Relaxed surfaces of CoNi2Ir5 (P-4m2)

Miller indices refer to the conventional cell with roughly a = 3.7 Å, c = 7.5 Å. A slab's termination, or an adsorbate's site, needn't be the most stable one. Unless it was free, the lattice is the bulk crystal's, which may come from another functional.

A (112) slab (8 Co, 40 Ir and 16 Ni atoms), relaxed in r2SCAN:
64
Lattice="10.5123 0 0 5.2544 9.1821 0 0 0 20.8264" pbc="T T F"
Ni 3.926 0.759 7.198
Ni 9.182 0.759 7.198
Ir 2.644 3.097 7.161
Ir 5.246 3.075 7.182
Ir 7.9 3.097 7.161
Ir 10.502 3.075 7.182
Ni 3.95 5.378 7.236
Ni 9.206 5.378 7.236
Co 7.89 7.673 7.217
Co 13.146 7.673 7.217
Ir 1.3 0.748 7.256
Ir 6.556 0.748 7.256
Ir 6.525 5.357 7.299
Ir 11.781 5.357 7.299
Ir 5.302 7.636 7.258
Ir 10.558 7.636 7.258
Ir 2.636 1.584 9.32
Ir 5.247 1.584 9.344
Ir 7.892 1.584 9.32
Ir 10.503 1.584 9.344
Ir 3.934 3.911 9.345
Ir 9.19 3.911 9.345
Ir 7.885 6.175 9.349
Ir 13.141 6.175 9.349
Ir 9.199 8.449 9.319
Ir 14.455 8.449 9.319
Ni 6.572 3.871 9.362
Ni 11.829 3.871 9.362
Co 5.262 6.173 9.37
Co 10.518 6.173 9.37
Ni 6.574 8.43 9.364
Ni 11.83 8.43 9.364
Ir 2.617 0.074 11.477
Ir 5.265 0.068 11.502
Ir 7.873 0.074 11.477
Ir 10.521 0.068 11.502
Ni 3.943 2.409 11.456
Ir 6.576 2.386 11.51
Ni 9.199 2.409 11.456
Ir 11.832 2.386 11.51
Ir 5.256 4.666 11.479
Co 7.876 4.664 11.45
Ir 10.512 4.666 11.479
Co 13.132 4.664 11.45
Ir 6.558 6.925 11.48
Ir 11.814 6.925 11.48
Ni 9.199 6.969 11.463
Ni 14.456 6.969 11.463
Ir 3.898 5.484 13.532
Ir 9.154 5.484 13.532
Ni 1.303 0.909 13.624
Ir 3.937 0.911 13.568
Ni 6.559 0.909 13.624
Ir 9.193 0.911 13.568
Ir 2.671 3.217 13.563
Co 5.268 3.154 13.604
Ir 7.927 3.217 13.563
Co 10.524 3.154 13.604
Ni 6.585 5.475 13.594
Ni 11.841 5.475 13.594
Ir 7.874 7.765 13.638
Ir 13.13 7.765 13.638
Ir 5.272 7.749 13.666
Ir 10.528 7.749 13.666

A (112) slab with N added as an adsorbate (8 Co, 40 Ir, 1 N and 16 Ni atoms, net moment 0.3 μB), relaxed in r2SCAN with the first 32 atoms held:
65
Lattice="10.5123 0 0 5.2544 9.1821 0 0 0 20.8264" pbc="T T F"
Ni 3.926 0.759 5.948
Ni 9.182 0.759 5.948
Ir 2.644 3.097 5.911
Ir 5.246 3.075 5.932
Ir 7.9 3.097 5.911
Ir 10.502 3.075 5.932
Ir 1.3 0.748 6.006
Ir 6.556 0.748 6.006
Ni 3.95 5.378 5.986
Ir 6.525 5.357 6.049
Ni 9.206 5.378 5.986
Ir 11.781 5.357 6.049
Ir 5.302 7.636 6.008
Ir 10.558 7.636 6.008
Co 7.89 7.673 5.967
Co 13.146 7.673 5.967
Ir 2.636 1.584 8.07
Ir 5.247 1.584 8.094
Ir 7.892 1.584 8.07
Ir 10.503 1.584 8.094
Ir 3.934 3.911 8.095
Ni 6.572 3.871 8.112
Ir 9.19 3.911 8.095
Ni 11.829 3.871 8.112
Co 5.262 6.173 8.12
Ir 7.885 6.175 8.099
Co 10.518 6.173 8.12
Ir 13.141 6.175 8.099
Ni 6.574 8.43 8.114
Ir 9.199 8.449 8.069
Ni 11.83 8.43 8.114
Ir 14.455 8.449 8.069
Ir 2.634 0.067 10.249
Ir 7.871 0.074 10.222
Ir 10.523 0.074 10.247
Ni 3.951 2.414 10.199
Ir 6.579 2.391 10.242
Ni 9.206 2.409 10.207
Ir 11.835 2.389 10.248
Ir 5.255 4.668 10.231
Co 7.872 4.663 10.203
Ir 10.503 4.675 10.242
Co 13.131 4.658 10.185
Ir 6.576 6.928 10.24
Ir 11.8 6.918 10.24
Ni 9.199 6.954 10.19
Ni 14.458 6.971 10.211
Ir 5.25 0.064 10.265
Ir 9.186 0.895 12.324
Ir 3.944 0.961 12.319
Co 5.269 3.147 12.344
Co 10.53 3.147 12.342
Ir 2.664 3.219 12.307
Ir 7.917 3.178 12.317
Ni 6.54 5.438 12.333
Ir 3.903 5.487 12.274
Ni 11.883 5.451 12.334
Ni 1.301 0.894 12.387
Ni 6.558 0.893 12.381
Ir 9.163 5.393 12.374
Ir 5.261 7.754 12.42
Ir 13.146 7.764 12.391
Ir 7.806 7.785 12.464
Ir 10.598 7.785 12.481
N 9.204 6.964 13.514

A (112) slab with N added as an adsorbate (8 Co, 40 Ir, 1 N and 16 Ni atoms, net moment 0.2 μB), relaxed in r2SCAN with the first 32 atoms held:
65
Lattice="10.5123 0 0 5.2544 9.1821 0 0 0 20.8264" pbc="T T F"
Ni 3.926 0.759 5.948
Ni 9.182 0.759 5.948
Ir 2.644 3.097 5.911
Ir 5.246 3.075 5.932
Ir 7.9 3.097 5.911
Ir 10.502 3.075 5.932
Ir 1.3 0.748 6.006
Ir 6.556 0.748 6.006
Ni 3.95 5.378 5.986
Ir 6.525 5.357 6.049
Ni 9.206 5.378 5.986
Ir 11.781 5.357 6.049
Ir 5.302 7.636 6.008
Ir 10.558 7.636 6.008
Co 7.89 7.673 5.967
Co 13.146 7.673 5.967
Ir 2.636 1.584 8.07
Ir 5.247 1.584 8.094
Ir 7.892 1.584 8.07
Ir 10.503 1.584 8.094
Ir 3.934 3.911 8.095
Ni 6.572 3.871 8.112
Ir 9.19 3.911 8.095
Ni 11.829 3.871 8.112
Co 5.262 6.173 8.12
Ir 7.885 6.175 8.099
Co 10.518 6.173 8.12
Ir 13.141 6.175 8.099
Ni 6.574 8.43 8.114
Ir 9.199 8.449 8.069
Ni 11.83 8.43 8.114
Ir 14.455 8.449 8.069
Ir 2.628 0.083 10.243
Ir 5.261 0.078 10.248
Ir 7.872 0.077 10.219
Ir 10.52 0.071 10.25
Ni 3.929 2.406 10.202
Ni 9.2 2.413 10.208
Ir 5.252 4.654 10.238
Co 7.874 4.66 10.196
Ir 10.516 4.663 10.229
Co 13.146 4.661 10.21
Ir 6.565 6.928 10.23
Ir 11.817 6.924 10.227
Ni 9.197 6.97 10.209
Ni 14.458 6.971 10.195
Ir 6.561 2.389 10.267
Ir 11.84 2.383 10.267
Ir 9.189 0.913 12.312
Ir 7.924 3.222 12.314
Ir 3.909 5.535 12.257
Ni 6.579 5.474 12.348
Ir 9.155 5.476 12.283
Ni 11.849 5.482 12.339
Ir 3.945 0.832 12.395
Ni 1.261 0.888 12.364
Ni 6.601 0.906 12.365
Co 5.319 3.207 12.425
Co 10.501 3.157 12.36
Ir 2.588 3.264 12.391
Ir 7.862 7.729 12.4
Ir 10.52 7.735 12.401
Ir 5.269 7.755 12.418
Ir 13.124 7.781 12.384
N 3.953 2.406 13.414

A (112) slab with O added as an adsorbate (8 Co, 40 Ir, 16 Ni and 1 O atoms, net moment 0.6 μB), relaxed in r2SCAN with the first 32 atoms held:
65
Lattice="10.5123 0 0 5.2544 9.1821 0 0 0 20.8264" pbc="T T F"
Ni 3.926 0.759 5.948
Ni 9.182 0.759 5.948
Ir 2.644 3.097 5.911
Ir 5.246 3.075 5.932
Ir 7.9 3.097 5.911
Ir 10.502 3.075 5.932
Ir 1.3 0.748 6.006
Ir 6.556 0.748 6.006
Ni 3.95 5.378 5.986
Ir 6.525 5.357 6.049
Ni 9.206 5.378 5.986
Ir 11.781 5.357 6.049
Ir 5.302 7.636 6.008
Ir 10.558 7.636 6.008
Co 7.89 7.673 5.967
Co 13.146 7.673 5.967
Ir 2.636 1.584 8.07
Ir 5.247 1.584 8.094
Ir 7.892 1.584 8.07
Ir 10.503 1.584 8.094
Ir 3.934 3.911 8.095
Ni 6.572 3.871 8.112
Ir 9.19 3.911 8.095
Ni 11.829 3.871 8.112
Co 5.262 6.173 8.12
Ir 7.885 6.175 8.099
Co 10.518 6.173 8.12
Ir 13.141 6.175 8.099
Ni 6.574 8.43 8.114
Ir 9.199 8.449 8.069
Ni 11.83 8.43 8.114
Ir 14.455 8.449 8.069
Ir 2.61 0.073 10.224
Ir 5.258 0.064 10.243
Ir 7.864 0.07 10.225
Ni 3.928 2.412 10.224
Ir 6.567 2.381 10.248
Ni 9.199 2.404 10.218
Ir 11.838 2.391 10.248
Ir 10.506 4.65 10.239
Co 13.128 4.647 10.206
Ir 5.255 4.659 10.232
Co 7.867 4.653 10.192
Ir 6.554 6.929 10.224
Ni 9.198 6.962 10.206
Ni 14.45 6.963 10.207
Ir 10.508 0.077 10.258
Ir 11.818 6.901 10.254
Ir 3.932 0.904 12.313
Ir 9.163 0.909 12.328
Co 5.248 3.15 12.336
Ir 7.901 3.204 12.31
Ir 3.96 5.504 12.274
Ni 6.575 5.477 12.338
Ir 9.113 5.487 12.269
Ni 1.285 0.857 12.372
Ni 6.549 0.897 12.388
Ir 2.686 3.17 12.4
Co 10.509 3.16 12.425
Ni 11.817 5.465 12.387
Ir 10.514 7.749 12.404
Ir 5.268 7.759 12.421
Ir 7.876 7.762 12.387
Ir 13.128 7.764 12.379
O 11.81 3.984 13.515

A (112) slab with O added as an adsorbate (8 Co, 40 Ir, 16 Ni and 1 O atoms, net moment 0.4 μB), relaxed in r2SCAN with the first 32 atoms held:
65
Lattice="10.5123 0 0 5.2544 9.1821 0 0 0 20.8264" pbc="T T F"
Ni 3.926 0.759 5.948
Ni 9.182 0.759 5.948
Ir 2.644 3.097 5.911
Ir 5.246 3.075 5.932
Ir 7.9 3.097 5.911
Ir 10.502 3.075 5.932
Ir 1.3 0.748 6.006
Ir 6.556 0.748 6.006
Ni 3.95 5.378 5.986
Ir 6.525 5.357 6.049
Ni 9.206 5.378 5.986
Ir 11.781 5.357 6.049
Ir 5.302 7.636 6.008
Ir 10.558 7.636 6.008
Co 7.89 7.673 5.967
Co 13.146 7.673 5.967
Ir 2.636 1.584 8.07
Ir 5.247 1.584 8.094
Ir 7.892 1.584 8.07
Ir 10.503 1.584 8.094
Ir 3.934 3.911 8.095
Ni 6.572 3.871 8.112
Ir 9.19 3.911 8.095
Ni 11.829 3.871 8.112
Co 5.262 6.173 8.12
Ir 7.885 6.175 8.099
Co 10.518 6.173 8.12
Ir 13.141 6.175 8.099
Ni 6.574 8.43 8.114
Ir 9.199 8.449 8.069
Ni 11.83 8.43 8.114
Ir 14.455 8.449 8.069
Ir 2.617 0.079 10.221
Ir 5.266 0.072 10.245
Ir 7.886 0.082 10.239
Ni 3.946 2.411 10.207
Ni 9.19 2.408 10.212
Ir 5.258 4.663 10.224
Co 7.885 4.652 10.218
Ir 10.512 4.661 10.237
Co 13.134 4.663 10.199
Ir 6.562 6.927 10.225
Ir 11.818 6.929 10.227
Ni 9.201 6.971 10.197
Ni 14.457 6.966 10.204
Ir 10.512 0.078 10.251
Ir 6.585 2.389 10.264
Ir 11.823 2.391 10.27
Ir 3.937 0.914 12.312
Ir 2.682 3.221 12.313
Ir 3.903 5.48 12.281
Ni 6.6 5.473 12.329
Ir 9.165 5.53 12.259
Ni 11.849 5.482 12.347
Ni 1.339 0.895 12.363
Ni 6.529 0.893 12.36
Ir 9.196 0.85 12.388
Co 5.267 3.165 12.355
Co 10.589 3.2 12.425
Ir 7.858 3.258 12.387
Ir 5.271 7.736 12.398
Ir 7.876 7.779 12.387
Ir 10.532 7.755 12.417
Ir 13.132 7.75 12.386
O 9.243 2.426 13.562
